Relaxed point defects in TeAs2O5 (C2/c)

Each is one defect in a periodic cell, named by the atoms that it adds and removes. Nearby atoms may have rearranged, and its site needn't be the most stable one. Unless it was free, the lattice is the bulk crystal's, which may come from another functional.

Ge in place of one As atom (As15GeO40Te8, charge -1), loosely relaxed in r2SCAN+rVV10:
64
Lattice="0 -10.6269 0 1.5741 0 10.5157 -8.6096 -5.3135 6.4377" pbc="T T T"
Te -0.942 -9.784 1.497
O -1.125 -6.154 1.584
As -2.504 -6.93 2.318
O -3.209 -11.437 2.405
As -1.574 -3.685 3.458
O -0.976 -9.536 3.613
O 0.295 -7.251 3.924
O -1.497 -2.013 4.227
O -5.626 -4.28 4.26
O -2.945 -4.376 4.422
O -0.271 -4.344 4.421
Te -2.902 -11.366 4.458
O -4.354 -12.601 4.612
As 0.227 -8.891 4.718
O -6.092 -7.284 4.797
O -4.801 -9.58 5.123
As -4.352 -3.668 5.306
As -3.333 -7.031 6.433
O -2.781 -11.608 6.604
Te -0.172 -4.64 6.606
O -0.105 -0.961 6.652
O -7.439 -6.217 6.945
O -1.557 -3.314 6.863
Ge -8.227 -12.071 7.066
O -3.413 -8.679 7.224
O -4.776 -6.258 7.189
Te -4.889 -9.891 7.255
O -6.287 -8.587 7.301
O -2.152 -6.385 7.553
As -1.492 -1.652 7.588
O -8.159 -13.855 7.799
As -6.228 -6.898 8.017
O -6.98 -11.34 8.314
O 0.126 -4.592 8.657
As -0.684 -9.001 8.819
O 1.222 -2.188 9.114
O -4.8 -9.701 9.32
As -5.539 -14.355 9.501
O -2.143 -9.712 9.605
O -0.704 -7.346 9.606
O -3.604 -7.347 9.699
Te -2.148 -6.105 9.664
As 1.411 -3.939 9.673
O 0.503 -9.704 9.894
O -5.465 -12.673 10.204
Te -6.856 -11.336 10.236
O -6.961 -15.001 10.381
As -3.579 -9.031 10.412
O -4.3 -4.412 10.553
O -2.175 -6.311 11.71
As -2.925 -12.073 11.907
O -0.869 -8.606 12.061
As -7.336 -7.02 12.2
O -2.781 -3.178 12.49
O -6.986 -11.682 12.631
Te -4.153 -4.504 12.642
O -5.643 -13.96 12.765
O -4.33 -11.501 12.862
O -7.342 -8.711 12.896
O -6.059 -6.438 13.261
As -5.748 -12.323 13.662
As -4.349 -8.906 14.466
O -5.817 -9.737 15.074
Te -6.05 -6.151 15.391

Ge in place of one As atom (As15GeO40Te8, charge +1), loosely relaxed in r2SCAN+rVV10:
64
Lattice="0 -10.6269 0 1.5741 0 10.5157 -8.6096 -5.3135 6.4377" pbc="T T T"
Te -1.018 -9.876 1.432
O -1.343 -6.242 1.841
Ge 0.233 -6.972 2.044
As -2.817 -7.143 2.457
As -1.297 -3.598 3.364
O -0.887 -9.391 3.574
O 0.525 -7.19 3.86
O -2.724 -4.408 4.111
Te -2.914 -11.416 4.249
O -1.401 -1.936 4.165
O -4.28 -12.739 4.397
O -0.094 -4.226 4.484
As 0.4 -8.935 4.659
O -6.211 -7.392 4.896
As -4.14 -3.822 5.05
O -5.037 -9.751 5.191
O -2.779 -11.497 6.334
As -3.568 -6.823 6.506
Te -0.202 -4.53 6.604
O -0.108 -0.913 6.555
O -1.609 -3.242 6.665
O -3.497 -8.554 7.122
O -7.634 -6.331 7.059
Te -4.891 -9.847 7.201
O -6.333 -8.624 7.387
O -4.997 -6.194 7.374
As -1.557 -1.562 7.402
O -8.243 -13.829 7.641
O -2.329 -6.181 7.592
As -6.416 -6.971 8.159
O -6.989 -11.221 8.379
O -0.147 -4.381 8.676
As -0.764 -9.056 8.824
O 1.084 -2.05 9.094
As -5.376 -14.237 9.318
O -4.853 -9.695 9.498
O -0.76 -7.382 9.536
O -2.243 -9.719 9.576
Te -2.183 -6.105 9.631
O -3.638 -7.353 9.67
As 1.035 -3.737 9.817
O 0.401 -9.811 9.937
O -5.25 -12.554 10.117
O -6.828 -14.92 10.179
O -4.173 -4.363 10.313
Te -6.44 -11.11 10.416
As -3.581 -8.972 10.51
As -2.653 -12.316 11.609
O -2.308 -6.446 11.8
O -0.955 -8.712 12.055
As -7.266 -6.986 12.255
O -2.651 -3.365 12.343
O -6.69 -11.635 12.47
O -4.052 -11.577 12.495
Te -4.094 -4.608 12.5
O -1.376 -11.685 12.65
O -5.493 -13.942 12.68
O -7.318 -8.652 13.03
O -6.087 -6.339 13.391
As -5.404 -12.3 13.473
O -3.829 -4.519 14.546
As -4.708 -9.048 14.644
O -6.105 -9.754 15.503
Te -6.072 -6.129 15.477

Ge in place of one As atom (As15GeO40Te8, atomic moments summing to 0.7 μB), loosely relaxed in r2SCAN+rVV10:
64
Lattice="0 -10.6269 0 1.5741 0 10.5157 -8.6096 -5.3135 6.4377" pbc="T T T"
Te -0.979 -9.841 1.467
O -1.243 -6.169 1.718
O -3.129 -11.518 2.35
As -2.652 -7.057 2.374
As -1.498 -3.663 3.459
O -0.958 -9.508 3.556
O 0.351 -7.249 3.872
O -5.593 -4.315 4.209
O -2.91 -4.393 4.321
O -1.472 -2.009 4.263
Te -2.901 -11.38 4.438
O -0.248 -4.342 4.489
O -4.334 -12.633 4.579
As 0.267 -8.901 4.659
O -6.108 -7.299 4.818
O -4.823 -9.596 5.12
As -4.304 -3.711 5.246
As -3.368 -6.975 6.462
O -2.791 -11.578 6.563
Te -0.198 -4.593 6.635
O -0.119 -0.947 6.688
O -1.596 -3.303 6.845
O -7.462 -6.215 6.989
Te -4.879 -9.863 7.247
O -3.411 -8.644 7.198
O -4.814 -6.239 7.222
O -6.295 -8.581 7.304
Ge -8.342 -12.086 7.392
O -2.179 -6.317 7.59
As -1.532 -1.625 7.582
O -8.187 -13.869 7.741
As -6.252 -6.911 8.058
O -6.992 -11.332 8.297
O 0.063 -4.526 8.706
As -0.691 -9.001 8.816
O 1.214 -2.162 9.149
O -4.803 -9.683 9.318
As -5.481 -14.327 9.454
O -2.156 -9.707 9.57
O -0.697 -7.347 9.614
O -3.606 -7.345 9.67
Te -2.152 -6.109 9.663
As 1.352 -3.895 9.723
O 0.476 -9.737 9.906
O -5.409 -12.646 10.185
O -6.931 -14.984 10.29
Te -6.798 -11.333 10.34
As -3.582 -9.021 10.404
O -4.272 -4.419 10.509
O -2.252 -6.413 11.756
As -2.846 -12.146 11.852
O -0.903 -8.661 12.024
As -7.341 -6.992 12.236
O -6.887 -11.697 12.471
O -2.735 -3.243 12.457
Te -4.124 -4.552 12.61
O -5.602 -13.98 12.719
O -4.244 -11.554 12.833
O -7.353 -8.678 12.953
O -6.073 -6.403 13.303
As -5.682 -12.354 13.569
As -4.412 -8.934 14.499
O -5.86 -9.761 15.181
Te -6.039 -6.135 15.423
